Relaxed surfaces of Ag3BiSe4 (C2/m)

Miller indices refer to the conventional cell with roughly a = 11.1 Å, b = 8.1 Å, c = 4.2 Å, beta = 90.9°. A slab's termination, or an adsorbate's site, needn't be the most stable one. Unless it was free, the lattice is the bulk crystal's, which may come from another functional.

A (110) slab (12 Ag, 4 Bi and 16 Se atoms), relaxed in r2SCAN+rVV10 with the first 12 atoms held:
32
Lattice="7.9283 0 0 -3.6872 7.0875 0 0 0 27.3924" pbc="T T F"
Se 2.031 1.191 12.137
Se 6.317 1.485 12.141
Se 4.151 4.735 12.137
Se 0.509 5.028 12.141
Ag 0 0 13.696
Ag 3.964 0 13.696
Ag -1.844 3.544 13.696
Ag 2.121 3.544 13.696
Se 3.732 2.059 15.252
Se 0.09 2.352 15.256
Se -2.076 5.603 15.252
Se 2.211 5.896 15.256
Ag 1.448 0.851 8.23
Se 4.203 5.853 8.308
Ag 6.614 0.907 8.526
Se 0.388 7.055 8.748
Se 1.914 3.28 8.808
Se -1.632 3.424 8.827
Bi 4.075 2.341 10.338
Ag 2.311 5.749 10.311
Ag 0.187 2.434 10.534
Bi -1.685 5.806 10.49
Ag 1.934 1.11 16.859
Bi 0.118 4.826 16.903
Bi 5.974 1.203 17.055
Ag 4.051 4.882 17.082
Se 3.752 0.12 18.565
Se 0.207 0.264 18.585
Se 5.973 3.576 18.644
Ag 3.435 2.637 18.866
Se 2.158 4.778 19.085
Ag 0.672 2.692 19.163

A (221) slab (30 Ag, 10 Bi and 40 Se atoms), relaxed in r2SCAN+rVV10 with the first 24 atoms held:
80
Lattice="11.4897 0 0 -5.4677 12.4603 0 0 0 27.15" pbc="T T F"
Se 0.17 4.693 12.001
Se -2.563 10.923 12.001
Ag 2.743 4.649 12.306
Ag 8.488 4.649 12.306
Ag 0.009 10.88 12.306
Ag 5.754 10.88 12.306
Se 5.316 4.606 12.611
Se 2.582 10.836 12.611
Se -0.296 0.887 13.53
Se -3.03 7.117 13.53
Se 5.547 0.84 13.62
Bi 2.626 0.864 13.575
Ag 8.37 0.864 13.575
Bi -0.108 7.094 13.575
Se 2.813 7.07 13.62
Ag 5.637 7.094 13.575
Se 8.691 3.351 14.539
Se 5.958 9.581 14.539
Ag -0.226 3.308 14.844
Ag 5.519 3.308 14.844
Ag -2.96 9.538 14.844
Ag 2.785 9.538 14.844
Se 2.347 3.264 15.149
Se -0.387 9.495 15.149
Se -0.565 6.326 7.244
Se 1.769 1.673 7.727
Se -3.091 10.461 7.926
Ag 1.088 8.068 7.991
Ag -1.952 8.227 8.08
Bi 8.408 3.613 8.431
Bi 5.773 9.675 8.446
Se 5.572 3.778 8.515
Se 2.766 9.929 8.517
Se 0.088 3.046 8.662
Ag 2.707 3.932 8.679
Se 3.274 6.408 8.93
Se 5.879 0.125 8.978
Ag 0.033 5.702 9.647
Ag -0.925 10.467 9.59
Ag 5.708 6.035 9.741
Ag 2.826 12.214 9.691
Ag -3.108 12.443 9.739
Se 5.403 11.925 9.937
Se 8.309 5.826 9.998
Se 8.56 2.18 10.735
Se 5.952 8.384 10.843
Bi 5.559 2.158 10.852
Se 0.027 8.339 10.947
Bi 2.891 8.457 10.946
Ag -2.776 8.418 11.005
Se 2.729 2.289 11.053
Ag -0.166 2.109 11.161
Ag -0.05 12.079 15.989
Ag 2.559 5.769 16.145
Se -2.946 11.899 16.097
Bi 8.382 5.73 16.204
Se -0.244 5.849 16.203
Se 5.321 5.803 16.307
Bi 5.714 12.03 16.298
Se 2.713 12.007 16.415
Se 5.87 2.262 17.213
Se 2.964 8.362 17.152
Ag 2.891 1.744 17.411
Ag 5.566 8.152 17.409
Ag 8.447 1.973 17.459
Ag -0.249 8.485 17.503
Ag 0.708 3.72 17.56
Se -0.628 1.602 18.172
Se 7.999 7.779 18.22
Ag -2.924 10.255 18.471
Se -0.304 11.142 18.488
Se 8.507 4.258 18.633
Se 5.701 10.409 18.635
Bi 5.5 4.512 18.704
Bi 2.865 10.574 18.719
Ag 1.736 5.961 19.07
Se 2.874 3.726 19.224
Ag -1.305 6.119 19.159
Se 3.482 0.054 19.423
Se 0.349 7.861 19.906

A (221) slab (42 Ag, 14 Bi and 56 Se atoms), relaxed in r2SCAN+rVV10 with the first 24 atoms held:
112
Lattice="11.4897 0 0 -5.4677 12.4603 0 0 0 32.226" pbc="T T F"
Se 8.691 3.351 14.539
Se 5.958 9.581 14.539
Ag -0.226 3.308 14.844
Ag 5.519 3.308 14.844
Ag -2.96 9.538 14.844
Ag 2.785 9.538 14.844
Se 2.347 3.264 15.149
Se -0.387 9.495 15.149
Ag 2.668 5.752 16.113
Se 5.491 5.776 16.068
Bi 8.413 5.752 16.113
Ag -0.066 11.982 16.113
Se 2.757 12.006 16.068
Bi 5.679 11.982 16.113
Se -0.156 5.728 16.158
Se -2.889 11.958 16.158
Se 5.723 2.009 17.077
Se 2.989 8.24 17.077
Ag 2.55 1.966 17.382
Ag 8.295 1.966 17.382
Ag -0.184 8.196 17.382
Ag 5.561 8.196 17.382
Se -0.622 1.923 17.687
Se -3.356 8.153 17.687
Se -0.678 6.013 7.334
Se 2.32 1.309 7.554
Se 0.626 2.912 7.895
Se -3.037 10.25 8.048
Ag 1.125 7.705 8.162
Ag -1.87 8.024 8.32
Ag 3.075 3.674 8.388
Se 5.748 3.936 8.449
Bi 8.66 3.876 8.466
Bi 5.73 9.728 8.482
Se 2.669 9.843 8.535
Se 5.921 0.236 8.902
Se 3.127 6.125 9.201
Ag -0.731 10.517 9.523
Ag 2.849 12.251 9.63
Ag -0.04 5.444 9.723
Ag -2.968 12.383 9.742
Ag 5.646 6.103 9.798
Se 5.419 12.002 9.922
Se 8.211 5.952 10.125
Ag -0.053 2.372 10.486
Se 8.692 2.254 10.72
Bi 5.633 2.208 10.831
Se 5.838 8.445 10.895
Se 2.763 2.298 11.026
Se -0.043 8.435 11.015
Ag -2.862 8.516 11.045
Bi 2.801 8.507 10.997
Se -2.64 10.998 11.954
Se 0.233 4.582 12.09
Ag 8.429 4.638 12.347
Ag 2.806 4.682 12.281
Ag 5.742 10.94 12.315
Ag -0.021 10.869 12.374
Se 5.365 4.647 12.634
Se 2.6 10.843 12.61
Se 5.621 0.864 13.505
Ag 8.406 0.904 13.496
Se -0.278 0.953 13.521
Bi 2.645 0.905 13.589
Bi -0.1 7.043 13.59
Se 2.806 7.017 13.621
Ag 5.618 7.126 13.562
Se -3.055 7.189 13.556
Se 2.529 4.487 18.605
Bi 5.436 4.461 18.636
Bi 2.691 10.599 18.637
Se 8.39 4.315 18.67
Ag -0.283 4.378 18.664
Ag -3.07 10.6 18.73
Se -0.286 10.64 18.721
Se 5.613 10.551 18.705
Se 2.735 0.661 19.616
Se -0.03 6.856 19.592
Ag 5.356 0.635 19.852
Ag 11.083 0.564 19.911
Ag 2.53 6.822 19.945
Ag 8.396 6.866 19.879
Se 5.102 6.922 20.136
Se 7.976 0.506 20.272
Bi 2.535 2.997 21.229
Ag 8.197 2.988 21.181
Se 5.378 3.068 21.211
Se 2.572 9.206 21.2
Se -0.502 3.059 21.331
Bi -0.297 9.296 21.395
Se -3.356 9.25 21.506
Ag 5.388 9.132 21.74
Se 8.614 5.552 22.101
Se 5.938 11.963 22.304
Ag -0.31 5.401 22.428
Ag 5.376 6.06 22.503
Ag 2.836 11.581 22.484
Ag -2.981 11.713 22.596
Ag 6.067 0.987 22.703
Se 2.209 5.379 23.025
Se -0.585 11.268 23.324
Se 2.666 1.661 23.691
Bi -0.395 1.776 23.744
Bi -3.325 7.628 23.76
Se -0.413 7.568 23.777
Ag 2.26 7.829 23.838
Ag 7.205 3.48 23.906
Ag 4.21 3.799 24.064
Se 8.373 1.254 24.178
Se 4.709 8.592 24.331
Se 3.015 10.195 24.672
Se 6.014 5.491 24.892

A (42-1) slab (18 Ag, 6 Bi and 24 Se atoms), relaxed in r2SCAN+rVV10:
48
Lattice="7.9283 0 0 0.2181 11.4876 0 0 0 24.6867" pbc="T T F"
Se 3.461 2.25 6.443
Se 1.073 2.406 6.603
Bi 0.214 5.923 7.319
Ag 0.464 11.485 7.345
Se 8.056 8.705 7.466
Ag 4.024 0.048 7.57
Se 4.51 9.015 7.563
Ag 4.171 4.065 8.061
Ag 1.318 2.89 9.125
Se 6.136 5.473 9.107
Se 2.215 5.673 9.077
Se 6.343 0.409 9.344
Bi 2.38 8.673 9.311
Ag 6.298 8.745 9.439
Se 1.986 0.057 9.515
Ag 6.373 2.944 9.467
Ag 4.219 5.82 11.219
Ag 0.127 0.101 11.337
Bi 4.23 0.112 11.344
Se 4.027 3.033 11.328
Se 4.513 8.607 11.303
Ag 0.264 5.902 11.424
Se 8.038 8.44 11.351
Se 0.487 3.342 11.553
Se 2.188 11.303 13.134
Bi 6.155 3.046 13.343
Ag 2.329 3.057 13.35
Se 2.564 6.206 13.336
Ag 2.41 8.744 13.263
Se 6.357 0.125 13.358
Se 6.09 6.038 13.383
Ag 6.384 8.825 13.467
Ag 4.012 0.214 15.219
Se 0.47 3.101 15.172
Ag 4.305 5.9 15.248
Se 4.041 2.749 15.342
Bi 0.295 5.972 15.376
Ag 1.138 0.268 15.562
Se 0.46 8.972 15.61
Se 4.467 9.172 15.58
Ag 6.432 10.58 16.625
Ag 6.36 3.11 17.117
Se 6.093 5.63 17.123
Se 2.547 5.941 17.22
Ag 2.211 3.161 17.342
Bi 2.461 8.722 17.368
Se 1.383 0.752 18.083
Se 6.924 0.908 18.243

A (11-1) slab (30 Ag, 10 Bi and 40 Se atoms), relaxed in r2SCAN+rVV10:
80
Lattice="7.9283 0 0 -3.5695 13.1306 0 0 0 31.9114" pbc="T T F"
Se 2.147 2.702 7.183
Ag 3.593 0.823 8.188
Se 6.222 1.937 8.228
Se 0.269 8.43 8.304
Ag 0.77 0.956 8.403
Se 4.66 8.332 8.404
Ag 0.225 3.8 8.786
Bi 2.436 10.021 8.79
Bi 4.112 3.975 8.892
Ag -1.506 10.112 8.971
Se 1.947 5.601 9.487
Se -3.233 11.905 9.648
Se 0.272 11.854 9.577
Se 6.432 5.495 9.834
Ag 6.131 0.756 10.516
Ag 4.424 7.247 10.688
Ag 2.227 0.551 10.806
Ag 0.385 7.333 10.761
Se 4.003 2.605 11.31
Se 2.485 9.181 11.454
Se 0.52 2.408 11.879
Se -1.192 9.037 12.074
Ag 2.269 4.312 12.332
Bi 6.293 4.254 12.375
Bi 4.586 10.923 12.431
Ag 0.637 10.882 12.479
Se 2.396 12.799 12.847
Se 4.1 6.096 12.954
Se 0.48 6.031 13.266
Se -1.135 12.685 13.377
Ag 0.267 1.253 14.188
Ag 4.34 1.315 14.17
Ag 2.474 7.808 14.198
Ag -1.521 7.816 14.303
Se 4.394 9.672 15.015
Se 6.192 3.053 15.139
Se 2.627 3.014 15.346
Se 0.853 9.557 15.419
Bi 0.445 4.816 15.956
Ag 4.409 4.816 15.956
Bi -1.34 11.381 15.956
Ag 2.624 11.381 15.956
Se 0.036 0.075 16.492
Se -1.738 6.618 16.565
Se 2.626 6.579 16.773
Se 0.855 13.091 16.896
Ag 2.411 1.817 17.608
Ag 6.344 1.824 17.714
Ag 4.478 8.317 17.741
Ag 0.623 8.379 17.723
Se -1.544 10.078 18.534
Se 0.41 3.601 18.645
Se 4.718 3.536 18.958
Se 2.852 9.964 19.064
Ag 4.612 11.881 19.433
Bi 2.525 5.379 19.537
Bi 0.662 11.84 19.48
Ag -1.379 5.32 19.58
Se 2.082 0.595 19.837
Se 0.37 7.224 20.033
Se 6.334 0.451 20.457
Se 4.815 7.027 20.601
Ag -1.337 9.081 21.105
Ag 0.505 2.299 21.15
Ag 4.395 2.385 21.224
Ag 2.687 8.877 21.396
Se 2.386 4.137 22.077
Se -2.952 10.909 22.335
Se 0.554 10.858 22.263
Se -1.057 4.031 22.424
Ag -1.173 12.65 22.94
Bi 4.706 5.657 23.019
Ag 0.665 5.832 23.125
Bi 2.813 12.742 23.121
Se 4.158 1.3 23.507
Ag 0.12 8.676 23.509
Se 0.621 1.202 23.607
Se 2.596 7.696 23.683
Ag 5.225 8.809 23.723
Se -1.257 6.93 24.728

A (131) slab (15 Ag, 5 Bi and 20 Se atoms), relaxed in r2SCAN+rVV10 with the first 14 atoms held:
40
Lattice="7.9283 0 0 2.4564 10.4616 0 0 0 25.4118" pbc="T T F"
Se 4.113 2.99 11.121
Se 7.755 2.762 11.306
Ag 2.179 4.89 11.611
Ag 6.144 4.89 11.611
Se 4.532 7.018 11.916
Se 8.174 6.79 12.1
Bi 2.347 8.728 12.706
Ag 6.312 8.728 12.706
Se 1.993 0.204 13.312
Se 8.091 10.437 13.496
Ag 4.023 2.104 13.801
Ag 7.987 2.104 13.801
Se 2.412 4.233 14.106
Se 6.054 4.005 14.291
Se 6.259 2.722 7.118
Se 1.768 2.235 7.79
Ag 8.024 4.095 8.302
Ag 7.147 0.73 8.355
Bi 4.123 3.91 8.491
Se 6.239 5.787 8.972
Se 6.886 10.174 9.066
Se 1.843 5.719 9.181
Ag 8.208 7.927 9.532
Se 2.698 9.282 9.699
Ag 5.29 8.279 9.773
Bi 2.014 1.068 10.389
Ag 5.93 0.893 10.88
Ag 4.274 6.097 14.556
Bi 8.253 5.921 15.079
Se 2.366 7.965 15.533
Se 6.15 7.837 15.842
Ag 4.4 9.733 15.986
Ag 8.323 9.76 16.077
Se 8.197 1.27 16.266
Se 3.867 1.121 16.463
Bi 5.965 3.128 16.981
Ag 2.097 2.978 17.107
Ag 4.851 6.258 17.276
Se 8.231 4.772 17.636
Se 3.888 4.294 18.425

A (201) slab (12 Ag, 4 Bi and 16 Se atoms), relaxed in r2SCAN+rVV10:
32
Lattice="7.9893 0 0 -3.9969 6.9176 0 0 0 27.609" pbc="T T F"
Se 1.958 0.893 7.471
Se 0.133 4.273 7.618
Bi 3.982 2.09 8.813
Ag -1.809 5.552 8.817
Ag 0.133 2.053 8.861
Ag 1.923 5.33 9.065
Se 3.98 6.603 9.935
Se -1.46 3.407 10.391
Se 4.217 0.04 10.611
Se 2.527 3.19 10.817
Bi 6.403 0.998 12.13
Ag 0.262 4.325 12.211
Ag 4.378 4.346 12.167
Ag 2.336 0.957 12.257
Se -1.807 5.562 13.492
Se 2.192 5.504 13.651
Se 0.64 2.083 13.958
Se 4.638 2.026 14.117
Ag -1.547 3.242 15.442
Ag 2.57 3.262 15.398
Ag 0.496 6.631 15.353
Bi -3.571 6.589 15.479
Se 0.305 4.397 16.792
Se 2.611 0.629 16.998
Se 4.291 4.181 17.218
Se 6.841 0.984 17.674
Ag 0.908 2.257 18.544
Ag 2.699 5.535 18.748
Ag 4.64 2.035 18.792
Bi -1.151 5.497 18.796
Se 2.699 3.314 19.991
Se 0.874 6.695 20.138

A (100) slab (9 Ag, 3 Bi and 12 Se atoms), relaxed in r2SCAN+rVV10 with the first 8 atoms held:
24
Lattice="4.1298 0 0 0 7.987 0 0 0 28.334" pbc="T T F"
Se 0.388 3.993 12.738
Ag 2.036 1.997 12.842
Ag 2.036 5.99 12.842
Se 3.683 0 12.946
Ag 0 0 15.596
Se 2.065 1.926 15.596
Bi 0 3.993 15.596
Se 2.065 6.061 15.596
Se 0.344 0 7.207
Ag 1.941 2.05 7.416
Se 3.639 3.993 7.377
Ag 1.941 5.937 7.416
Bi 0.048 0 9.979
Ag 0.024 3.993 9.965
Se 2.095 2.073 10.203
Se 2.095 5.914 10.203
Se 0.448 0 18.352
Ag 2.111 2.041 18.387
Se 3.828 3.993 18.376
Ag 2.111 5.946 18.387
Bi 0.169 0 21.075
Se 2.229 2.099 21.125
Ag 0.224 3.993 21.067
Se 2.229 5.888 21.125

A (011) slab (36 Ag, 12 Bi and 48 Se atoms), relaxed in r2SCAN+rVV10 with the first 36 atoms held:
96
Lattice="11.0164 0 0 -0.0881 17.9828 0 0 0 25.4648" pbc="T T F"
Ag 0 7.095 10.898
Bi 5.508 7.095 10.898
Ag -0.044 16.086 10.898
Bi 5.464 16.086 10.898
Se 2.654 6.903 11.27
Se 2.61 15.894 11.27
Se 5.53 4.31 11.783
Se 0.022 4.435 11.848
Ag 2.776 4.373 11.815
Ag 8.284 4.373 11.815
Se 5.486 13.301 11.783
Se -0.022 13.427 11.848
Ag 2.732 13.364 11.815
Ag 8.24 13.364 11.815
Se 2.898 1.843 12.361
Se 2.854 10.834 12.361
Bi 0.044 1.651 12.732
Ag 5.552 1.651 12.732
Bi 0 10.642 12.732
Ag 5.508 10.642 12.732
Se 8.207 1.459 13.104
Se 8.162 10.45 13.104
Se 0.022 7.857 13.617
Ag 2.776 7.92 13.649
Ag 8.284 7.92 13.649
Se -0.022 16.849 13.617
Ag 2.732 16.912 13.649
Ag 8.24 16.912 13.649
Se 5.53 7.983 13.682
Se 5.486 16.974 13.682
Se 8.406 5.39 14.195
Se 8.362 14.382 14.195
Ag 0.044 5.198 14.567
Bi 5.552 5.198 14.567
Ag 0 14.19 14.567
Bi 5.508 14.19 14.567
Se 10.564 14.577 7.127
Bi 5.317 17.682 7.323
Se 2.673 17.772 7.607
Se 3.272 8.87 7.761
Se 5.75 15.168 8.111
Ag 10.71 16.786 8.221
Se 5.822 5.952 8.253
Se 10.967 6.331 8.28
Ag 3.005 6.396 8.399
Ag 8.356 15.086 8.386
Ag 2.212 15.36 8.406
Ag 8.387 6.109 8.583
Ag 5.568 3.503 9.028
Se 2.942 3.884 8.957
Se 2.726 12.922 9.004
Bi 0.149 3.774 9.093
Se 5.127 9.58 9.072
Bi -0.053 12.604 9.127
Ag 5.302 12.326 9.163
Se 8.228 3.377 9.379
Se 7.962 12.313 9.442
Se 10.981 0.731 9.821
Se 5.702 0.932 9.763
Ag 2.772 0.858 9.968
Ag 2.651 9.843 10.028
Ag 8.37 0.865 10.056
Se 0.049 9.734 10.081
Ag 8.226 9.912 10.146
Se 8.333 7.493 10.88
Se 8.32 16.371 10.861
Se 2.728 4.8 14.585
Se 2.652 13.905 14.604
Ag 2.834 2.381 15.319
Ag 8.409 2.45 15.437
Se -0.005 2.559 15.384
Ag 2.691 11.428 15.409
Ag 8.289 11.435 15.497
Se 0.079 11.561 15.644
Se 5.359 11.361 15.702
Se 3.01 17.963 16.023
Se 2.832 8.916 16.086
Bi 0.009 17.672 16.338
Ag 5.671 17.95 16.302
Se 5.933 2.713 16.392
Bi 10.911 8.519 16.372
Ag 5.492 8.79 16.437
Se 8.119 8.409 16.507
Se 8.247 17.353 16.461
Ag 2.673 6.184 16.881
Ag 8.056 5.897 17.066
Ag 8.761 14.916 17.059
Ag 2.616 15.19 17.078
Se 0.094 5.962 17.184
Se 5.239 6.341 17.211
Ag 0.262 13.489 17.244
Se 5.222 15.108 17.353
Se 7.788 3.423 17.704
Se 8.299 12.504 17.858
Bi 5.655 12.594 18.142
Se 0.408 15.699 18.338

A (111) slab (18 Ag, 6 Bi and 24 Se atoms), relaxed in r2SCAN+rVV10 with the first 20 atoms held:
48
Lattice="7.9893 0 0 3.6637 13.1046 0 0 0 24.8716" pbc="T T F"
Bi 1.663 4.129 10.701
Ag 5.658 4.129 10.701
Bi 3.495 10.681 10.701
Ag 7.489 10.681 10.701
Se 7.536 5.962 11.537
Se 9.368 12.514 11.537
Se 3.43 6.034 11.953
Se 5.262 12.586 11.953
Ag 3.659 1.137 12.436
Ag 7.654 1.137 12.436
Ag 5.491 7.689 12.436
Ag 9.486 7.689 12.436
Se 5.72 2.792 12.919
Se 7.552 9.344 12.919
Se 1.614 2.864 13.334
Se 3.446 9.416 13.334
Ag 3.492 4.697 14.171
Bi 7.487 4.697 14.171
Ag 5.324 11.249 14.171
Bi 9.319 11.249 14.171
Bi 3.707 3.651 7.273
Se 1.895 5.495 7.924
Ag 7.678 4.17 8.207
Se 3.684 12.063 8.237
Se 5.429 5.361 8.356
Se 7.473 11.875 8.426
Ag 5.846 0.364 8.816
Se 9.985 9.19 8.786
Ag 1.953 0.434 8.935
Ag 3.69 7.284 8.94
Se 7.91 1.916 9.391
Se 3.83 2.134 9.529
Ag 8.16 7.894 9.88
Se 5.559 8.808 10.024
Se 5.423 6.57 14.847
Ag 2.821 7.484 14.991
Se 3.488 0.139 15.342
Se 7.397 0.357 15.48
Ag 5.365 1.839 15.937
Ag 7.292 8.094 15.932
Ag 1.472 1.909 16.055
Se 8.986 6.188 16.086
Se 3.509 3.503 16.446
Se 5.552 10.017 16.516
Se 7.298 3.315 16.634
Ag 3.304 11.208 16.665
Se 9.086 9.882 16.947
Bi 7.274 11.727 17.598

A (041) slab (36 Ag, 12 Bi and 48 Se atoms), relaxed in r2SCAN+rVV10 with the first 34 atoms held:
96
Lattice="10.7461 0 0 0.7279 18.8094 0 0 0 25.2458" pbc="T T F"
Se 2.86 7.765 10.825
Se 8.597 17.17 10.825
Bi 9.033 0.993 11.007
Ag 1.156 5.696 11.007
Bi 4.024 10.398 11.007
Ag 6.893 15.1 11.007
Se 10.198 3.626 11.189
Se 5.189 13.03 11.189
Se 3.47 4.31 11.843
Se 9.207 13.714 11.843
Ag 2.062 1.942 11.906
Ag 4.93 6.645 11.906
Ag 7.799 11.347 11.906
Ag 10.668 16.049 11.906
Se 6.391 8.98 11.97
Se 1.382 18.385 11.97
Se 4.672 0.259 12.623
Se 10.409 9.664 12.623
Bi 5.837 2.892 12.805
Ag 8.705 7.594 12.805
Bi 0.828 12.296 12.805
Ag 3.696 16.999 12.805
Se 7.001 5.524 12.987
Se 1.992 14.929 12.987
Se 0.273 6.208 13.64
Se 6.01 15.613 13.64
Ag 9.611 3.841 13.704
Ag 1.734 8.543 13.704
Ag 4.602 13.246 13.704
Ag 7.471 17.948 13.704
Se 8.203 1.474 13.767
Se 3.194 10.879 13.767
Se 1.475 2.158 14.421
Se 7.212 11.562 14.421
Se 9.694 3.772 6.464
Bi 10.315 6.351 7.391
Se 0.559 9.279 7.443
Se 7.61 14.649 7.391
Bi 5.293 15.919 7.435
Se 6.113 18.454 7.446
Ag 2.809 10.318 7.8
Ag 0.606 2.722 8.112
Ag 8.038 3.026 8.098
Se 10.005 0.466 8.211
Se 1.78 5.051 8.288
Ag 2.392 7.655 8.327
Se 5.228 10.625 8.291
Ag 8.469 17.862 8.286
Se 1.217 15.289 8.813
Ag 6.75 12.79 8.935
Ag 4.328 3.807 9.206
Bi 7.103 8.739 9.295
Ag 9.379 15.051 9.27
Bi 2.068 17.83 9.318
Se 2.667 1.826 9.39
Se 5.845 5.871 9.512
Se 8.675 10.964 9.55
Se 6.576 2.259 9.944
Ag 5.092 0.008 10.029
Se 9.535 6.967 9.982
Ag 10.999 9.484 10.049
Se 1.743 11.879 10.065
Se 4.68 16.292 10.099
Ag 3.06 14.154 10.211
Ag 8.006 4.764 10.364
Se 4.11 7.36 14.277
Bi 2.667 4.695 14.593
Se 9.83 16.659 14.636
Bi 8.419 14.228 14.779
Ag 5.437 9.703 15.183
Se 2.885 17.603 15.443
Ag 3.506 0.982 15.518
Se 5.009 3.142 15.509
Ag 6.113 5.866 15.531
Se 8.037 8.161 15.525
Ag 9.298 10.438 15.473
Ag 1.275 15.271 15.516
Se 10.722 12.641 15.664
Ag 10.149 2.165 16.003
Se 8.513 4.403 16.071
Se 3.425 13.744 16.078
Bi 10.213 6.718 16.289
Bi 5.252 16.079 16.33
Ag 3.026 8.649 16.43
Ag 8.443 17.917 16.398
Ag 11.345 18.185 16.401
Ag 7.184 2.014 16.599
Ag 2.221 11.49 16.573
Se 0.519 9.386 16.771
Ag 5.849 12.611 16.891
Se 6.07 18.727 16.962
Se 7.447 14.582 17.346
Se 2.362 5.141 17.413
Se 4.206 6.545 17.459
Se 4.449 10.601 17.561
Se 9.107 0.796 17.933

A (011) slab (18 Ag, 6 Bi and 24 Se atoms), relaxed in r2SCAN+rVV10 with the first 19 atoms held:
48
Lattice="8.9915 0 0 0.0539 11.0163 0 0 0 25.0932" pbc="T T F"
Se 1.746 8.398 10.527
Ag 1.897 0.035 10.898
Bi 1.924 5.543 10.898
Se 2.102 2.688 11.27
Se 4.556 0.044 11.848
Ag 4.632 2.797 11.815
Se 4.709 5.551 11.783
Ag 4.659 8.306 11.815
Se 7.163 2.907 12.361
Bi 7.341 0.052 12.732
Ag 7.368 5.56 12.732
Se 7.573 8.214 13.104
Se 1.134 0.06 13.617
Ag 1.085 2.815 13.649
Ag 1.112 8.323 13.649
Se 1.036 5.569 13.682
Se 3.642 8.432 14.195
Ag 3.794 0.069 14.567
Bi 3.821 5.578 14.567
Se 3.558 10.657 7.003
Bi 0.276 5.373 7.311
Se 0.238 2.723 7.611
Se 2.824 5.751 7.946
Ag 3.026 8.37 8.11
Ag 1.373 10.838 8.169
Ag 2.688 2.396 8.386
Bi 5.351 0.03 9.064
Se 5.122 2.858 9.091
Ag 5.417 5.477 9.108
Se 5.686 8.138 9.419
Se 8.355 10.92 9.71
Se 8.167 5.621 9.815
Ag 8.157 2.721 9.969
Ag 8.209 8.287 9.999
Se 4.155 2.746 14.513
Ag 6.574 2.768 15.318
Se 6.493 11.013 15.325
Ag 6.664 8.399 15.454
Se 8.977 3.046 16.014
Se 6.439 5.882 16.362
Bi 0.503 10.983 16.363
Ag 0.107 5.677 16.463
Se 0.717 8.272 16.759
Ag 2.799 2.756 16.85
Se 2.61 5.307 17.124
Ag 3.255 8.119 17.069
Se 3.016 0.211 17.156
Se 5.71 7.732 17.705

A (20-1) slab (24 Ag, 8 Bi and 32 Se atoms), relaxed in r2SCAN+rVV10 with the first 24 atoms held:
64
Lattice="7.9283 0 0 -0.1177 13.7996 0 0 0 27.7443" pbc="T T F"
Ag 0.277 2.473 12.212
Ag 4.241 2.473 12.212
Bi 2.23 5.923 12.212
Ag 6.194 5.923 12.212
Ag 0.218 9.373 12.212
Ag 4.182 9.373 12.212
Ag 2.171 12.823 12.212
Bi 6.135 12.823 12.212
Se 0.045 4.649 13.599
Se 3.95 11.549 13.599
Se 6.272 1.427 13.872
Se 4.331 4.755 13.872
Se 2.249 8.327 13.872
Se 0.308 11.655 13.872
Se 2.63 1.533 14.146
Se 6.535 8.433 14.146
Bi 0.445 0.259 15.533
Ag 4.409 0.259 15.533
Ag 2.398 3.709 15.533
Ag 6.362 3.709 15.533
Ag 0.386 7.159 15.533
Bi 4.35 7.159 15.533
Ag 2.339 10.609 15.533
Ag 6.303 10.609 15.533
Se 0.144 2.298 7.375
Se 5.94 5.926 7.443
Se 6.376 12.887 7.487
Se 2.358 5.994 7.578
Bi 0.15 4.715 8.726
Bi 4.149 11.586 8.661
Ag 6.203 1.237 8.813
Ag 2.015 1.33 8.822
Ag 6.12 8.037 8.883
Ag 4.151 4.773 8.964
Ag 2.079 8.056 9.039
Ag 0.089 11.749 9.03
Se 4.095 0.164 9.999
Se 1.847 10.34 10.173
Se 5.865 3.325 10.28
Se 5.871 10.29 10.327
Se 2.402 3.581 10.56
Se 0.094 7.122 10.778
Se 0.531 0.286 10.878
Se 4.35 7.191 10.888
Se 2.143 5.896 16.867
Se 6.135 12.79 16.857
Se 2.463 12.86 16.966
Se 0.273 2.601 17.184
Se 4.614 9.692 17.417
Se 4.738 2.858 17.464
Se 0.71 9.642 17.571
Se 6.508 6.018 17.745
Ag 2.467 8.232 18.714
Ag 0.478 11.925 18.705
Ag 6.452 1.41 18.78
Ag 0.66 4.852 18.922
Ag 4.4 4.945 18.931
Ag 4.365 11.945 18.861
Bi 2.524 1.467 19.018
Bi 6.337 8.395 19.084
Se 0.317 0.188 20.166
Se 4.663 0.256 20.302
Se 4.109 7.094 20.258
Se 2.53 3.884 20.37
